Relaxed structures: Fd-3m MgRh2O4(100) on Pm-3m BaSnO3(100)

1 cell of MgRh2O4(100) on 2 of BaSnO3(100), with [01-1] along [011]; the film is strained by −3.3% and −3.3% in the plane and +3.8% along its normal. The learned potential PET-MAD placed the film on the substrate, for up to three pairs of terminations. DFT then relaxed up to 6 Å on each side of the interface, with the rest of the substrate held and the rest of the film rigid, and the same atoms of each slab alone.

The interface (10 Ba, 11 Mg, 74 O, 22 Rh and 10 Sn atoms), relaxed in r2SCAN+rVV10:
127
Lattice="4.1233 4.1233 0 -4.1233 4.1233 0 0 0 60.48" pbc="T T F"
O 2.059 2.06 7.742
O 2.059 6.183 7.742
Ba -4.122 4.122 7.866
Ba 0.001 4.122 7.866
O 0 2.06 9.802
O -2.061 4.122 9.803
O 2.062 4.122 9.803
Sn -2.063 6.183 9.781
O 0 6.183 9.802
Sn 2.061 6.183 9.781
O -2.063 2.062 11.852
O 2.061 2.062 11.852
Ba -0.003 4.12 11.881
Ba 4.121 4.12 11.881
Sn -2.062 2.062 13.915
O 0 2.062 13.915
Sn 2.062 2.062 13.915
O -2.062 4.123 13.915
O 2.062 4.123 13.915
O 0 6.185 13.915
Ba 0 0 15.977
O -2.062 2.062 15.977
O 2.062 2.062 15.977
Ba 0 4.123 15.977
Sn -2.062 2.062 18.038
O 0 2.062 18.038
Sn 2.062 2.062 18.038
O -2.062 4.123 18.038
O 2.062 4.123 18.038
O 0 6.185 18.038
Ba 0 0 20.1
O -2.062 2.062 20.1
O 2.062 2.062 20.1
Ba 0 4.123 20.1
O 0.008 2.047 22.105
O 2.049 4.125 22.105
Sn -2.049 2.059 22.157
Sn 2.062 2.071 22.158
O -2.036 4.128 22.201
O 0.006 6.204 22.21
Ba -0.004 0.015 24.221
O -1.933 1.97 24.208
O 1.966 2.176 24.226
Ba 0.018 4.111 24.21
O -2.112 4.123 26.044
O 0.029 6.118 26.045
Sn 1.997 6.245 26.245
Sn -1.946 6.134 26.255
O 0.035 2.217 26.419
O 2.264 4.194 26.458
O 1.974 2.222 28.269
O -1.975 2.01 28.381
Rh 0.026 2.304 28.368
Mg 2.36 4.098 28.498
O -0.227 2.216 30.336
O -2.193 4.173 30.312
Rh -0.245 4.196 30.329
Rh 1.855 6.362 30.355
O 1.802 4.333 30.472
O -0.099 6.187 30.513
Mg 0.901 1.147 31.479
O -0.144 4.318 32.392
O 1.828 6.308 32.393
Rh 1.875 4.28 32.534
Rh -0.19 6.332 32.532
O 1.915 2.261 32.727
O 3.895 4.236 32.721
Mg -1.22 3.246 33.653
O 1.912 4.251 34.602
O -0.217 6.385 34.603
Rh 1.878 2.225 34.76
Rh 3.94 4.286 34.759
O -0.152 2.19 34.918
O -2.278 4.324 34.917
Mg 0.847 5.316 35.865
O -0.149 0.199 36.815
O 1.838 2.192 36.815
Rh -0.186 2.226 36.972
Rh -2.246 4.288 36.972
O -2.211 2.26 37.13
O -0.222 4.255 37.131
Mg 2.909 3.255 38.078
O -0.217 2.262 39.028
O -2.211 4.251 39.027
Rh -0.183 4.286 39.184
Rh 1.878 6.348 39.185
O 1.845 4.324 39.342
O -0.152 6.313 39.343
Mg 0.847 1.192 40.29
O -0.149 4.322 41.24
O 1.838 6.315 41.24
Rh 1.877 4.288 41.397
Rh -0.186 6.35 41.397
O 1.912 2.26 41.555
O 3.902 4.255 41.556
Mg -1.215 3.255 42.503
O 1.912 4.251 43.452
O -0.217 6.385 43.453
Rh 1.878 2.225 43.61
Rh 3.94 4.286 43.609
O -0.152 2.19 43.768
O -2.278 4.324 43.767
Mg 0.847 5.316 44.715
O -0.149 0.199 45.665
O 1.838 2.192 45.665
Rh -0.186 2.226 45.822
Rh -2.246 4.288 45.822
O -2.211 2.26 45.98
O -0.222 4.255 45.981
Mg 2.897 3.261 46.933
O -0.228 2.269 47.869
O -2.217 4.258 47.861
Rh -0.189 4.289 48.026
Rh 1.873 6.353 48.051
O 1.838 4.342 48.17
O -0.132 6.306 48.176
Mg 0.75 1.101 49.111
O -0.226 4.306 50.055
Rh -0.291 6.348 50.245
O 1.758 6.296 50.155
O 1.854 2.229 50.301
O 3.796 4.203 50.316
Rh 1.814 4.254 50.275
Mg -1.236 3.257 51.344
O 1.659 3.83 52.157
Rh -2.08 6.138 52.281
O -1.796 4.404 52.756

The strained slab of Fd-3m MgRh2O4(100) alone (11 Mg, 44 O and 22 Rh atoms), relaxed in r2SCAN+rVV10:
77
Lattice="4.1233 4.1233 0 -4.1233 4.1233 0 0 0 38.4" pbc="T T F"
O 1.763 2.626 6.823
Rh 0.012 2.275 7.206
O -1.84 2.001 7.366
Mg 2.956 3.268 8.162
Rh -2.169 2.19 9.229
O -0.126 2.213 9.183
O -2.109 4.146 9.229
Rh -0.135 4.203 9.269
O -0.075 6.279 9.37
O 1.925 4.283 9.462
Mg 0.972 1.124 10.411
O -0.103 4.364 11.292
O 1.864 6.335 11.331
Rh 1.917 4.309 11.486
Rh -0.147 6.37 11.461
O 1.947 2.282 11.651
O 3.931 4.266 11.652
Mg -1.178 3.274 12.576
O 1.952 4.278 13.534
O -0.177 6.412 13.535
Rh -0.144 0.19 13.691
Rh 1.918 2.252 13.692
O -0.112 2.216 13.849
O -2.239 4.351 13.849
Mg 0.887 5.343 14.797
O -0.109 0.226 15.747
O 1.878 2.219 15.746
Rh -0.146 2.253 15.904
Rh -2.206 4.315 15.903
O -2.172 2.287 16.061
O -0.182 4.282 16.062
Mg 2.948 3.282 17.01
O -0.177 2.289 17.96
O -2.171 4.278 17.959
Rh -2.206 2.252 18.117
Rh -0.144 4.313 18.116
O 1.885 4.351 18.274
O -0.112 6.34 18.274
Mg 0.887 1.219 19.222
O -0.109 4.349 20.172
O 1.878 6.342 20.171
Rh 1.917 4.315 20.328
Rh -0.146 6.377 20.329
O 1.952 2.287 20.486
O 3.941 4.282 20.487
Mg -1.175 3.282 21.435
O 1.952 4.278 22.384
O -0.177 6.412 22.385
Rh -0.144 0.19 22.541
Rh 1.918 2.252 22.542
O -0.112 2.216 22.699
O -2.239 4.351 22.699
Mg 0.887 5.343 23.647
O -0.109 0.226 24.597
O 1.878 2.219 24.596
Rh -0.146 2.253 24.754
Rh -2.206 4.315 24.753
O -2.172 2.287 24.911
O -0.182 4.282 24.912
Mg 2.937 3.288 25.864
O -0.188 2.296 26.801
O -2.177 4.285 26.793
Rh -2.21 2.257 26.982
Rh -0.149 4.316 26.957
O 1.878 4.369 27.101
O -0.092 6.333 27.107
Mg 0.79 1.127 28.042
O -0.187 4.332 28.987
O 1.798 6.323 29.086
O 1.893 2.256 29.233
O 3.836 4.23 29.248
Rh 1.854 4.281 29.207
Rh -0.251 6.375 29.176
Mg -1.197 3.284 30.275
O 1.699 3.857 31.088
Rh -2.04 6.165 31.213
O -1.756 4.431 31.687

The interface (10 Ba, 11 Mg, 74 O, 22 Rh and 10 Sn atoms), relaxed in r2SCAN+rVV10:
127
Lattice="4.1233 4.1233 0 -4.1233 4.1233 0 0 0 60.48" pbc="T T F"
O 2.059 2.06 7.726
O 2.059 6.183 7.726
Ba -4.122 4.122 7.85
Ba 0.001 4.122 7.85
O 0 2.06 9.786
O -2.061 4.122 9.786
O 2.062 4.122 9.786
Sn -2.063 6.183 9.765
O 0 6.183 9.786
Sn 2.061 6.183 9.765
O -2.063 2.062 11.835
O 2.061 2.062 11.835
Ba -0.003 4.12 11.864
Ba 4.121 4.12 11.864
Sn -2.062 2.062 13.899
O 0 2.062 13.899
Sn 2.062 2.062 13.899
O -2.062 4.123 13.899
O 2.062 4.123 13.899
O 0 6.185 13.899
Ba 0 0 15.96
O -2.062 2.062 15.96
O 2.062 2.062 15.96
Ba 0 4.123 15.96
Sn -2.062 2.062 18.022
O 0 2.062 18.022
Sn 2.062 2.062 18.022
O -2.062 4.123 18.022
O 2.062 4.123 18.022
O 0 6.185 18.022
Ba 0 0 20.084
O -2.062 2.062 20.084
O 2.062 2.062 20.084
Ba 0 4.123 20.084
O -2.034 4.118 22.116
Sn -2.038 6.18 22.141
O 0.01 6.202 22.051
Sn 2.057 6.184 22.143
O 0.008 2.043 22.217
O 2.053 4.121 22.168
Ba -4.091 4.135 24.186
Ba 0.012 4.122 24.221
O -1.871 6.111 24.195
O 1.896 6.226 24.211
O 0.034 2.126 25.96
O 2.205 4.095 26.115
Sn 2.068 2.111 26.23
Sn 2.138 6.085 26.24
O -2.24 4.066 26.294
O -0.067 5.848 26.685
O 1.653 1.944 28.302
O -2.162 2.259 28.255
Rh -2.423 4.149 28.278
Mg 0.323 5.442 28.777
Rh 1.515 2.321 30.187
O 1.516 4.345 30.247
Rh 3.615 4.404 30.183
O -0.387 2.217 30.285
O -2.656 4.419 30.26
O -0.569 6.468 30.301
Mg -1.54 3.302 31.344
O 1.537 2.395 32.222
O 3.489 4.345 32.195
Rh 1.485 4.404 32.346
Rh -0.566 6.456 32.364
O -0.523 4.447 32.557
O 1.449 6.418 32.556
Mg 0.467 1.298 33.463
O 1.463 4.429 34.427
O -0.531 6.419 34.426
Rh -0.565 4.393 34.584
Rh 1.497 6.454 34.582
O -0.598 2.368 34.74
O -2.594 4.357 34.741
Mg 2.528 3.36 35.689
O -0.605 4.36 36.638
O 1.532 6.49 36.639
Rh -0.566 2.333 36.795
Rh -2.629 4.394 36.796
O 1.459 2.299 36.954
O 3.592 4.428 36.953
Mg 0.466 5.423 37.902
O -0.531 2.295 38.851
O -2.66 4.429 38.852
Rh 1.497 2.331 39.007
Rh 3.558 4.393 39.009
O 1.529 4.357 39.166
O -0.598 6.491 39.165
Mg -1.595 3.36 40.114
O 1.532 2.367 41.063
O 3.519 4.36 41.063
Rh 1.494 4.394 41.221
Rh -0.566 6.456 41.22
O -0.531 4.428 41.378
O 1.459 6.423 41.379
Mg 0.466 1.3 42.327
O 1.463 4.429 43.277
O -0.531 6.419 43.276
Rh -0.565 4.393 43.434
Rh 1.497 6.454 43.432
O -0.598 2.368 43.59
O -2.594 4.357 43.591
Mg 2.528 3.36 44.539
O -0.605 4.36 45.488
O 1.532 6.49 45.489
Rh -0.566 2.333 45.645
Rh -2.629 4.394 45.646
O 1.459 2.299 45.804
O 3.592 4.428 45.803
Mg 0.442 5.43 46.761
O -0.529 2.309 47.678
O -2.66 4.444 47.697
Rh 1.497 2.352 47.834
Rh 3.569 4.412 47.902
O 1.566 4.378 48.001
O -0.582 6.536 48.027
Mg -1.755 3.184 48.934
O 1.398 2.365 49.823
O 3.447 4.329 50.043
O -0.605 4.389 49.988
Rh 1.369 4.388 50.068
Rh -0.722 6.376 50.11
O 1.277 6.37 50.228
Mg 0.725 1.217 51.271
Rh -0.534 3.916 51.898
O -1.372 5.669 51.904
O -0.147 2.327 52.614

The strained slab of Fd-3m MgRh2O4(100) alone (11 Mg, 44 O and 22 Rh atoms), relaxed in r2SCAN+rVV10:
77
Lattice="4.1233 4.1233 0 -4.1233 4.1233 0 0 0 38.4" pbc="T T F"
O 1.37 6.474 6.817
Rh -2.381 4.096 7.199
O -2.118 5.952 7.352
Mg 0.684 5.28 8.137
O -0.166 2.111 9.205
Rh 1.788 2.17 9.212
O -2.36 4.25 9.175
Rh 3.895 4.26 9.25
O 1.818 4.2 9.347
O -0.306 6.325 9.447
Mg -1.267 3.148 10.394
O 1.764 2.263 11.313
O 3.737 4.228 11.271
Rh 1.73 4.273 11.441
Rh -0.334 6.332 11.469
O -0.289 4.317 11.635
O 1.694 6.301 11.633
Mg 0.703 1.179 12.558
O 1.692 4.306 13.517
O -0.302 6.295 13.516
Rh -0.336 4.269 13.674
Rh 1.726 6.331 13.672
O -0.369 2.244 13.831
O -2.366 4.234 13.831
Mg 2.756 3.237 14.779
O -0.376 4.236 15.728
O 1.76 6.367 15.729
Rh -0.337 2.209 15.885
Rh -2.4 4.271 15.886
O 1.687 2.176 16.044
O 3.821 4.305 16.043
Mg 0.694 5.299 16.992
O -0.302 2.172 17.941
O -2.431 4.306 17.942
Rh 1.726 2.207 18.097
Rh 3.787 4.269 18.099
O 1.758 4.234 18.256
O -0.369 6.368 18.256
Mg -1.367 3.237 19.204
O 1.76 2.243 20.154
O 3.747 4.236 20.153
Rh 1.723 4.271 20.311
Rh -0.337 6.332 20.31
O -0.302 4.305 20.468
O 1.687 6.299 20.469
Mg 0.694 1.176 21.417
O 1.692 4.306 22.367
O -0.302 6.295 22.366
Rh -0.336 4.269 22.524
Rh 1.726 6.331 22.522
O -0.369 2.244 22.681
O -2.366 4.234 22.681
Mg 2.756 3.237 23.629
O -0.376 4.236 24.578
O 1.76 6.367 24.579
Rh -0.337 2.209 24.735
Rh -2.4 4.271 24.736
O 1.687 2.176 24.894
O 3.821 4.305 24.893
Mg 0.671 5.306 25.851
O -0.301 2.185 26.768
O -2.431 4.32 26.787
Rh 1.725 2.228 26.924
Rh 3.798 4.288 26.992
O 1.795 4.255 27.091
O -0.353 6.413 27.117
Mg -1.527 3.06 28.024
O 1.626 2.242 28.913
O 3.676 4.205 29.133
O -0.376 4.266 29.078
Rh 1.598 4.265 29.158
Rh -0.493 6.252 29.2
O 1.506 6.247 29.318
Mg 0.954 1.094 30.361
Rh -0.305 3.793 30.988
O -1.143 5.546 30.994
O 0.082 2.204 31.704

The interface (10 Ba, 11 Mg, 74 O, 22 Rh and 10 Sn atoms), relaxed in r2SCAN+rVV10:
127
Lattice="4.1233 4.1233 0 -4.1233 4.1233 0 0 0 60.48" pbc="T T F"
O -0.001 2.059 7.714
Sn 2.06 2.06 7.733
O -2.059 4.122 7.714
O 2.064 4.122 7.714
O -0.001 6.182 7.714
Sn 2.06 6.184 7.733
Ba -0.002 4.12 9.705
Ba -0.002 8.243 9.705
O -2.062 6.184 9.759
O 2.062 6.184 9.759
O 0.001 2.061 11.815
O -2.059 4.122 11.815
O 2.064 4.122 11.815
Sn -2.061 6.183 11.821
O 0.001 6.184 11.815
Sn 2.062 6.183 11.821
Ba 0 0 13.875
O -2.062 2.062 13.875
O 2.062 2.062 13.875
Ba 0 4.123 13.875
Sn -2.062 2.062 15.937
O 0 2.062 15.937
Sn 2.062 2.062 15.937
O -2.062 4.123 15.937
O 2.062 4.123 15.937
O 0 6.185 15.937
Ba 0 0 17.998
O -2.062 2.062 17.998
O 2.062 2.062 17.998
Ba 0 4.123 17.998
Sn -2.062 2.062 20.06
O 0 2.062 20.06
Sn 2.062 2.062 20.06
O -2.062 4.123 20.06
O 2.062 4.123 20.06
O 0 6.185 20.06
Ba 0.003 4.124 22.115
O -2.021 6.182 22.098
O 2.026 6.187 22.14
Ba 0 8.241 22.108
O 0.02 2.05 24.076
Sn -2.07 6.172 24.144
Sn -2.05 2.061 24.219
O -2.073 4.138 24.194
O 2.063 4.097 24.181
O -0.021 6.153 24.239
O -1.928 2.085 26.223
Ba 0.023 4.089 26.215
Ba 4.065 4.081 26.165
O 1.903 2.145 26.262
O -0.124 6.054 28.013
Rh -2.009 5.941 28.177
O 0.346 1.222 28.488
Mg 1.117 6.544 29.333
O -1.97 5.565 30.217
O 0.169 3.388 30.302
Rh 0.121 1.421 30.362
Rh 2.157 3.419 30.366
O 2.224 5.489 30.519
O 0.095 7.634 30.58
Mg -0.881 4.502 31.489
O 0.075 1.422 32.442
O 2.212 3.576 32.42
Rh 2.173 5.581 32.585
Rh 0.107 7.643 32.602
O -1.995 3.484 32.764
O 0.144 5.614 32.761
Mg 1.141 2.494 33.693
O 0.145 7.613 34.65
O 2.139 5.623 34.651
Rh -1.95 3.525 34.806
Rh 0.111 5.586 34.808
O 0.078 3.562 34.965
O -1.918 5.551 34.965
Mg 3.204 4.554 35.913
O -1.915 3.561 36.863
O 0.071 5.554 36.862
Rh 0.111 3.526 37.019
Rh -1.953 5.588 37.02
O 0.145 1.499 37.177
O 2.135 3.493 37.178
Mg 1.142 6.617 38.126
O 0.145 3.489 39.075
O -1.984 5.623 39.076
Rh 0.111 1.463 39.233
Rh 2.173 3.525 39.231
O 2.205 5.551 39.39
O 0.078 7.685 39.389
Mg -0.919 4.554 40.338
O 0.071 1.43 41.287
O 2.208 3.561 41.288
Rh 2.171 5.588 41.445
Rh 0.111 7.65 41.444
O -1.988 3.493 41.603
O 0.145 5.622 41.602
Mg 1.142 2.494 42.551
O 2.139 5.623 43.501
O 0.145 7.613 43.5
Rh -1.95 3.525 43.656
Rh 0.111 5.586 43.658
O 0.078 3.562 43.815
O -1.918 5.551 43.815
Mg 3.204 4.554 44.763
O -1.915 3.561 45.713
O 0.071 5.554 45.712
Rh 0.111 3.526 45.869
Rh -1.953 5.588 45.87
O 0.145 1.499 46.027
O 2.135 3.493 46.028
Mg 1.131 6.623 46.98
O 0.14 3.496 47.908
O -1.994 5.631 47.916
Rh 0.107 1.468 48.098
Rh 2.168 3.527 48.073
O 2.224 5.544 48.223
O 0.071 7.704 48.217
Mg -1.016 4.462 49.158
O 2.13 3.544 50.102
O -0.009 1.411 50.202
O 0.087 5.591 50.348
Rh 2.066 5.587 50.292
Rh 0.047 7.615 50.323
O -2.094 3.442 50.364
Mg 1.12 2.496 51.391
O -0.107 7.192 52.204
Rh 0.277 5.376 52.328
O 0.561 3.642 52.803
